Relaxed structures: amorphous La78Sc14Zr8 oxide

A learned potential made each cell by melting and quenching, and DFT then relaxed it at 0 K.

A cell of the glass, with its volume free (La30O60Sc6Zr3), relaxed in r2SCAN+rVV10:
99
Lattice="11.6639 0 0 0 11.6639 0 0 0 11.6639" pbc="T T T"
La 0.325 11.1 0.188
La 6.786 8.015 0.331
La 7.253 2.82 0.523
O 10.589 6.511 0.603
O 2.417 4.787 0.674
O 0.548 8.55 0.689
La 4.967 0.101 0.925
O 5.111 9.434 0.862
O 1.061 1.48 1.025
O 9.664 0.658 1.068
O 8.435 9.612 1.167
O 9.343 3.972 1.309
O 2.382 10.443 1.338
La 4.596 5.246 1.771
O 3.929 2.036 1.875
O 6.76 1.094 2.111
La 10.834 2.318 2.146
O 2.92 7.669 2.188
La 10.067 8.228 2.201
La 1.156 5.67 2.321
O 6.534 3.962 2.566
O 6.316 7.319 2.57
Sc 1.45 9.056 2.607
O 11.224 10.172 2.719
La 2.376 0.678 2.938
La 8.393 11.458 2.945
La 4.666 8.971 3.202
O 4.593 11.264 3.395
O 2.976 4.999 3.462
La 8.541 4.516 3.569
O 0.288 7.565 3.658
O 9.081 2.267 3.833
La 5.438 2.098 3.889
O 0.316 1.21 4.002
O 9.115 6.904 3.959
O 11.417 4.511 4.056
O 7.046 9.668 4.128
O 2.07 10.158 4.163
Sc 7.333 7.701 4.436
La 11.621 10.805 5.027
O 3.223 1.553 5.135
O 9.331 11.157 5.16
O 5.903 6.661 5.338
O 6.868 0.763 5.502
O 5.212 3.855 5.491
La 3.413 5.889 5.524
La 0.771 2.874 5.641
La 11.023 6.57 5.571
La 3.748 11.001 5.853
O 8.329 4.363 6.072
O 3.649 8.403 6.077
Zr 7.578 10.479 6.093
La 8.824 1.894 6.205
O 7.812 8.419 6.356
Sc 6.427 5.042 6.496
O 2.416 4.024 6.685
O 1.339 6.501 6.726
O 11.037 1.171 6.996
O 11.002 8.615 7.018
O 5.75 10.252 6.964
O 1.603 10.803 7.103
La 4.192 2.777 7.352
O 11.395 3.876 7.546
La 5.493 7.967 7.515
O 4.548 5.823 7.622
La 1.91 8.529 7.747
O 4.012 0.508 7.881
O 8.508 10.765 7.938
O 6.417 3.651 8.118
O 7.311 6.22 8.169
La 10.946 10.75 8.194
O 9.076 2.553 8.544
Sc 8.259 4.348 8.533
La 8.794 8.057 8.461
La 1.45 4.972 8.663
Sc 2.382 0.051 9.016
Zr 11.059 2.33 8.974
O 3.947 9.151 9.117
O 1.425 1.76 9.174
La 5.561 11.006 9.214
O 3.406 3.873 9.387
O 10.191 6.356 9.6
La 5.352 5.115 9.805
O 1.487 7.202 9.825
O 1.204 10.192 9.822
O 7.09 9.073 9.865
O 10.611 0.523 9.987
O 10.21 9.21 10.169
O 11.301 3.737 10.449
O 7.976 4.592 10.531
O 3.651 0.291 10.602
Zr 11.388 7.663 10.688
O 6.715 0.592 10.917
La 8.666 11.082 10.884
Sc 9.876 4.921 11.206
La 2.786 2.731 11.379
O 4.869 6.793 11.424
La 3.117 8.547 11.357
O 5.211 3.723 11.645

A cell of the glass, with its volume free (La31O60Sc5Zr3), relaxed in r2SCAN+rVV10:
99
Lattice="11.7067 0 0 0 11.7067 0 0 0 11.7067" pbc="T T T"
Zr 5.228 2.423 0.129
Zr 8.287 0.541 0.225
O 2.033 0.261 0.385
O 7.629 6.533 0.48
O 3.057 6.568 0.53
O 1.11 3.379 0.647
O 10.322 0.312 0.656
O 10.038 8.657 0.68
La 4.145 10.686 0.708
La 0.275 10.239 0.783
La 5.259 5.874 1.011
O 4.021 3.765 1.155
La 7.491 8.894 1.191
La 8.377 4.277 1.256
O 0.085 6.561 1.327
Sc 11.523 4.551 1.644
O 4.535 1.158 1.754
O 2.583 9.431 1.949
O 7.873 0.819 2.151
La 2.319 2.058 2.167
Sc 10.306 7.658 2.342
O 5.751 10.218 2.298
O 10.297 3.14 2.458
O 5.915 7.45 2.545
La 1.961 6.955 2.58
O 6.511 4.633 2.753
O 9.55 5.778 2.922
O 0.619 0.619 2.981
La 10.01 1.071 3.247
O 8.672 8.481 3.215
O 11.474 9.031 3.295
O 0.835 4.792 3.422
La 5.967 0.394 3.659
O 3.493 5.591 3.748
La 4.47 8.739 3.737
Sc 4.899 4.144 3.861
La 1.591 10.53 4.045
La 7.494 6.585 4.077
O 3.224 2.893 4.397
O 3.928 10.948 4.59
La 10.473 4.283 4.717
O 2.28 8.233 4.663
O 5.788 2.455 4.851
O 8.751 2.483 4.933
Sc 2.114 4.386 4.963
La 9.776 9.601 5.093
O 7.609 10.831 5.096
O 10.384 0.125 5.514
O 5.755 5.098 5.454
Sc 7.246 3.685 5.701
O 8.601 5.188 5.683
O 5.264 8.487 5.846
O 0.589 3.153 5.939
O 8.118 8.115 5.911
O 11.503 6.012 6.245
O 1.279 10.444 6.335
La 1.074 7.975 6.613
Zr 6.845 9.542 6.61
La 8.307 0.883 6.739
La 4.3 2.483 6.744
O 3.047 4.619 6.843
La 0.242 0.975 7.046
La 3.604 10.359 7.017
O 10.659 8.78 7.209
O 5.744 11.31 7.229
La 4.794 6.423 7.309
O 2.798 0.938 7.442
O 6.853 2.735 7.431
La 9.318 6.707 7.404
O 3.032 8.087 7.846
O 8.296 10.497 7.908
La 0.555 4.506 7.967
O 9.836 2.064 8.102
O 7.188 5.644 8.266
O 6.167 8.613 8.347
O 10.166 5.039 8.87
La 8.263 3.66 9.131
La 10.113 9.925 9.306
O 0.05 0.189 9.386
O 1.213 2.92 9.513
O 9.158 7.79 9.555
La 6.197 10.636 9.598
O 1.295 6.094 9.657
O 4.496 6.201 9.749
O 3.746 10.516 9.749
La 2.365 0.723 9.814
La 6.853 7.08 10
La 2.903 8.014 10.197
O 3.995 2.464 10.312
O 0.606 8.933 10.604
La 2.675 4.507 10.806
La 10.907 6.749 10.794
La 11.14 2.184 10.889
O 8.229 10.507 10.918
O 8.774 2.255 11.071
O 6.235 0.67 11.302
O 5.628 8.901 11.3
O 6.509 3.912 11.444
O 10.323 4.568 11.691

A cell of the glass, with its volume free (La30O60Sc6Zr3), relaxed in r2SCAN+rVV10:
99
Lattice="11.6147 0 0 0 11.6147 0 0 0 11.6147" pbc="T T T"
O 6.821 3.776 0.029
O 11.014 5.015 0.01
O 2.331 6.343 0.265
La 0.842 0.978 0.547
O 8.407 6.51 0.537
O 10.916 8.012 0.489
O 3.278 1.142 0.672
O 10.641 2.393 0.772
O 5.121 6.112 0.847
O 7.771 0.774 0.915
La 5.597 1.922 1.097
O 1.249 9.952 1.251
Zr 3.473 4.996 1.377
La 3.443 10.666 1.695
O 8.456 9.164 1.839
Sc 11.215 4.06 1.856
La 7.016 5.09 1.932
La 1.229 7.578 1.888
O 10.477 11.48 1.881
O 1.598 3.65 2.009
Sc 9.605 7.429 2.039
La 6.354 8.19 2.029
O 3.973 8.46 1.963
Sc 9.206 1.578 2.078
O 8.978 3.769 2.339
O 4.813 3.709 2.589
O 11.119 5.913 2.847
O 1.616 0.416 3.004
O 4.849 0.551 2.99
O 2.612 6.027 3.074
Zr 0.271 10.486 3.06
O 10.735 8.755 3.235
O 8.449 6.543 3.4
La 3.033 2.114 3.456
O 5.759 6.349 3.714
O 8.994 1.093 3.959
O 1.646 9.201 4.046
O 11.011 3.302 4.073
O 6.438 9.257 4.096
La 8.707 10.349 4.05
Sc 9.489 4.923 4.154
La 3.736 7.745 4.43
La 1.165 4.899 4.647
O 11.114 11.165 4.861
La 5.523 4.219 5.131
La 5.469 11.508 5.133
Sc 10.595 1.584 5.168
O 3.159 3.802 5.344
O 7.923 4.834 5.527
La 7.217 7.227 5.461
La 11.355 7.992 5.464
O 3.332 1.027 5.56
O 9.117 8.6 5.643
O 6.101 2.149 5.709
O 10.665 5.658 5.695
O 1.876 6.843 5.798
O 3.96 9.76 5.881
La 1.798 10.983 6.022
O 7.676 11.079 6.186
O 4.837 6.747 6.333
O 0.78 1.639 6.465
O 9.608 2.002 6.868
Sc 2.646 2.599 6.893
O 11.451 9.434 7.34
La 9.536 4.334 7.475
La 7.307 1.383 7.596
La 2.964 6.214 7.729
La 8.968 9.694 7.727
La 4.945 9.066 7.805
O 1.8 4.236 7.882
O 7.165 8.183 7.859
O 4.117 2.566 8.239
O 1.941 11.177 8.324
O 5.63 11.156 8.412
La 11.315 1.12 8.602
O 7.602 3.459 8.734
O 2.994 8.279 8.887
O 10.708 3.233 9.256
La 0.932 9.281 9.321
O 8.606 11.483 9.331
O 5.031 6.307 9.393
O 0.513 6.709 9.423
O 9.176 5.626 9.462
La 3.504 0.727 9.75
La 5.376 3.883 9.736
O 9.504 8.47 9.833
La 7.295 6.99 9.928
O 1.397 1.903 10.06
La 1.273 4.221 10.187
O 5.636 1.494 10.467
Zr 10.519 6.74 10.539
La 6.596 11.013 10.524
O 11.45 11.117 10.488
La 9.04 3.569 10.865
O 4.107 10.314 11.014
La 4.038 7.82 11.055
O 6.374 8.706 11.154
O 3.539 3.889 11.282
La 9.667 10.168 11.612

A cell of the glass, with its volume free (La31O60Sc5Zr3), relaxed in r2SCAN+rVV10:
99
Lattice="11.651 0 0 0 11.651 0 0 0 11.651" pbc="T T T"
La 3.129 7.115 0.122
La 7.546 7.04 0.31
La 5.889 3.348 0.536
O 5.501 8.347 0.459
O 0.824 7.762 0.577
La 1.702 10.533 0.646
La 8.846 1.057 0.784
O 4.605 1.265 0.778
La 5.851 10.831 0.804
La 1.311 2.939 1.014
O 10.384 10.86 1.029
O 10.551 5.616 1.356
O 10.803 2.313 1.575
O 5.893 5.727 1.719
La 10.445 8.688 1.893
O 7.908 3.28 2.02
O 8.142 8.218 2.334
O 7.27 0.254 2.412
O 3.052 7.455 2.43
O 1.719 1.063 2.468
O 4.175 10.296 2.466
La 0.909 6.435 2.637
O 0.729 9.85 2.788
O 5.324 3.066 2.942
La 9.919 4.074 2.938
La 5.234 8.132 2.945
La 11.274 0.337 3.144
O 1.079 4.204 3.08
La 3.926 0.9 3.239
Sc 7.101 2.068 3.49
Zr 6.115 4.905 3.53
O 9.095 1.496 3.897
O 10.506 7.205 3.961
O 7.578 6.241 4.231
O 9.619 10.028 4.189
Zr 8.575 8.074 4.372
Sc 7.925 11.2 4.369
O 4.637 5.638 4.544
La 2.152 9.135 4.488
O 6.998 9.432 4.691
O 6.077 0.765 4.791
O 7.139 3.571 4.918
La 2.546 4.434 4.998
O 1.747 6.695 5.006
O 4.347 8.555 5.017
O 3.421 2.343 5.219
O 3.036 11.173 5.238
O 11.326 0.798 5.44
O 10.122 3.905 5.611
Sc 9.644 1.858 5.854
La 5.181 10.493 6.185
O 8.498 0.182 6.302
La 1.84 1.064 6.441
La 8.195 5.196 6.367
La 11.513 6.77 6.398
O 9.142 7.81 6.396
O 0.574 8.894 6.384
La 5.446 2.626 6.493
La 4.253 6.949 6.635
La 10.413 10.381 6.627
O 1.142 4.516 6.889
O 6.511 6.727 7.228
O 4.131 4.602 7.272
Sc 11.071 3.915 7.667
O 3.683 9.11 7.695
O 5.285 0.813 7.802
O 10.192 2.141 7.809
O 0.681 11.246 7.838
O 6.603 9.688 7.937
O 7.227 3.63 7.959
Sc 7.874 8.2 8.042
O 9.747 5.307 8.164
O 2.252 2.125 8.511
La 1.549 9.156 8.723
O 9.282 9.717 8.666
O 0.805 6.902 8.773
La 7.373 0.055 9.004
La 2.414 4.54 9.04
La 5.885 5.299 9.152
O 3.961 6.611 9.465
La 0.183 1.119 9.551
La 5.068 8.89 9.638
La 8.797 3.326 9.685
O 11.512 3.73 9.729
O 7.068 7.481 9.732
La 3.963 1.299 10.019
O 9.644 0.664 10.194
O 5.395 11.119 10.209
O 4.415 3.619 10.264
O 0.202 10.345 10.399
Zr 9.824 10.076 10.611
O 7.244 1.913 10.822
La 11.306 6.189 10.775
O 2.93 9.313 10.759
O 7.465 4.823 10.862
O 1.821 1.052 11.224
O 7.927 10.583 11.212
O 9.736 8.143 11.288
O 1.788 5.134 11.553

A cell of the glass, with its volume free (La31O62Sc5Zr4), relaxed in r2SCAN+rVV10:
102
Lattice="11.7904 0 0 0 11.7904 0 0 0 11.7904" pbc="T T T"
La 5.717 9.66 0.114
O 0.968 10.447 0.333
La 0.097 1.7 0.617
O 1.434 3.763 0.55
Sc 6.443 3.976 0.572
O 6.664 11.747 0.578
O 9.534 2.413 0.712
O 4.553 3.372 0.722
La 8.314 7.204 0.922
Zr 10.893 9.821 1.137
O 3.649 8.841 1.3
La 0.366 5.689 1.47
O 6.456 8.374 1.835
O 6.302 5.591 1.884
O 9.77 5.564 1.897
La 8.639 0.445 2.065
O 7.372 3.042 2.137
La 2.651 10.949 2.216
O 1.833 1.342 2.4
La 2.883 3.43 2.404
O 8.976 9.677 2.359
O 11.52 3.393 2.516
Zr 9.481 3.555 2.507
O 10.998 11.566 2.491
La 4.587 7.026 2.604
O 11.395 8.466 2.654
O 2.601 5.803 2.83
Sc 6.566 4.449 3.462
O 4.703 11.295 3.595
La 6.778 9.748 3.652
O 9.601 2.015 3.778
O 4.908 3.287 3.769
O 8.465 4.648 4.147
La 9.791 6.692 4.088
O 1.893 10.092 4.081
O 0.015 5.837 4.227
La 0.107 1.807 4.389
La 1.396 7.716 4.445
La 10.24 10.143 4.36
O 7.987 11.561 4.411
O 4.954 8.468 4.484
O 5.63 5.796 4.615
La 5.735 1.333 4.745
O 8.255 8.377 5.1
O 1.84 3.181 5.203
La 3.861 4.551 5.575
O 11.186 8.398 5.55
La 3.757 10.109 5.605
O 2.324 6.137 6.097
La 6.282 7.34 6.199
O 7.166 2.21 6.378
La 8.756 3.848 6.408
O 9.87 6.021 6.39
O 4.481 2.471 6.463
O 10.76 2.883 6.49
La 0.373 4.932 6.512
O 5.655 11.333 6.487
O 0.41 0.529 6.562
O 2.097 8.773 6.558
La 8.027 0.004 6.94
O 9.736 10.22 6.924
Sc 9.59 7.983 6.966
O 4.823 8.68 7.343
La 2.617 1.633 7.38
La 0.375 10.005 7.428
O 5.044 5.676 7.648
O 1.006 3.026 8.059
La 3.022 7.284 8.082
O 7.886 7.837 8.057
Zr 11.197 1.648 8.249
La 5.858 3.163 8.347
O 2.763 11.238 8.31
O 9.168 1.57 8.484
O 7.855 4.604 8.505
O 10.793 8.204 8.603
O 1.072 6.001 8.703
La 5.105 10.548 8.726
O 7.477 10.833 9.118
O 11.764 11.615 9.224
O 5.645 0.974 9.298
O 3.633 3.032 9.297
La 6.565 6.622 9.505
O 1.58 8.959 9.698
La 9.232 9.478 9.821
O 11.228 2.636 10.096
La 1.523 4.078 10.071
Sc 0.069 7.194 10.097
Zr 1.741 11.095 10.224
O 4.467 7.944 10.292
La 9.311 4.079 10.371
La 7.905 0.862 10.545
O 6.846 2.91 10.711
O 1.939 1.204 10.871
O 11.024 5.516 10.865
O 7.445 8.374 10.907
O 3.712 10.789 10.97
La 4.283 1.593 11.065
O 7.594 5.499 11.305
Sc 2.778 8.385 11.318
O 1.596 6.836 11.521
O 10.454 8.324 11.569
O 9.647 11.12 11.748

A cell of the glass, with its volume free (La30O60Sc6Zr3), relaxed in r2SCAN+rVV10:
99
Lattice="11.6908 0 0 0 11.6908 0 0 0 11.6908" pbc="T T T"
O 2.918 1.652 0.071
O 11.563 6.662 0.108
La 4.569 6.15 0.201
O 5.543 2.711 0.506
O 2.869 4.419 0.8
O 8.513 2.736 0.86
La 10.64 0.946 1.11
La 9.15 6.561 1.196
O 6.766 5.379 1.348
O 3.571 7.862 1.342
La 5.354 9.608 1.387
La 2.287 11.537 1.446
O 7.735 8.289 1.544
Sc 3.795 2.776 1.557
La 0.598 4.75 1.568
O 10.039 10.35 1.722
O 7.34 10.946 1.784
O 4.555 0.516 2.028
O 1.365 9.253 2.024
La 6.837 1.407 2.123
O 11.422 2.743 2.738
O 10.137 5.128 2.823
O 2.487 1.976 2.977
O 10.19 7.958 3.113
Zr 11.375 9.68 3.141
O 0.397 11.675 3.113
O 4.894 3.141 3.322
O 1.54 5.769 3.435
La 6.447 4.891 3.507
La 2.979 7.897 3.518
La 8.157 9.401 3.513
O 4.887 9.275 3.64
O 7.934 2.739 3.949
Zr 9.848 3.407 3.869
Sc 4.182 1.26 4.083
Sc 0.852 1.667 4.101
O 6.066 0.524 4.312
O 4.614 6.158 4.251
O 0.895 8.635 4.701
La 11.27 6.568 4.776
O 10.026 10.174 4.762
La 3.031 4.52 5.018
O 10.768 2.035 5.139
O 7.595 6.003 5.167
O 3.282 11.556 5.288
O 10.187 4.532 5.495
Sc 6.808 1.945 5.607
O 7.132 9.017 5.631
O 1.782 2.621 5.695
La 5.374 10.547 5.894
O 4.845 2.288 6.044
La 10.006 0.201 6.251
O 1.284 5.543 6.265
La 5.7 7.098 6.273
O 7.521 0.368 6.626
La 1.596 9.555 6.678
O 7.524 3.45 6.757
Zr 8.64 5.186 6.782
O 9.928 6.979 6.918
O 3.748 8.519 6.919
O 4.215 5.336 7.045
O 0.622 11.482 7.07
La 0.024 3.495 7.195
La 2.988 1.26 7.308
La 8.611 8.767 7.461
O 7.194 5.966 7.954
La 2.446 6.498 8.123
O 10.035 1.736 8.303
La 5.721 3.898 8.271
O 9.918 4.648 8.347
O 9.598 10.637 8.307
O 4.497 11.336 8.266
O 6.494 8.387 8.355
O 1.167 1.979 8.715
O 0.882 8.326 8.731
La 7.868 0.556 8.953
O 0.941 4.993 9.081
O 3.979 2.553 9.151
La 11.501 0.094 9.377
La 10.8 6.593 9.415
La 4.737 9.257 9.471
O 7.194 2.609 9.841
Sc 7.177 6.833 9.859
O 8.912 7.998 10.002
La 9.658 3.178 10.226
O 3.234 7.275 10.233
O 5.894 5.179 10.261
La 1.996 3.306 10.364
O 6.571 10.94 10.542
La 4.801 0.92 10.626
O 9.504 0.429 10.819
O 8.632 5.324 10.858
O 5.976 7.955 11.086
O 3.634 10.327 11.431
O 11.595 2.931 11.524
La 1.662 8.475 11.506
O 0.565 11.297 11.545
Sc 7.062 3.938 11.574
La 8.481 9.916 11.551
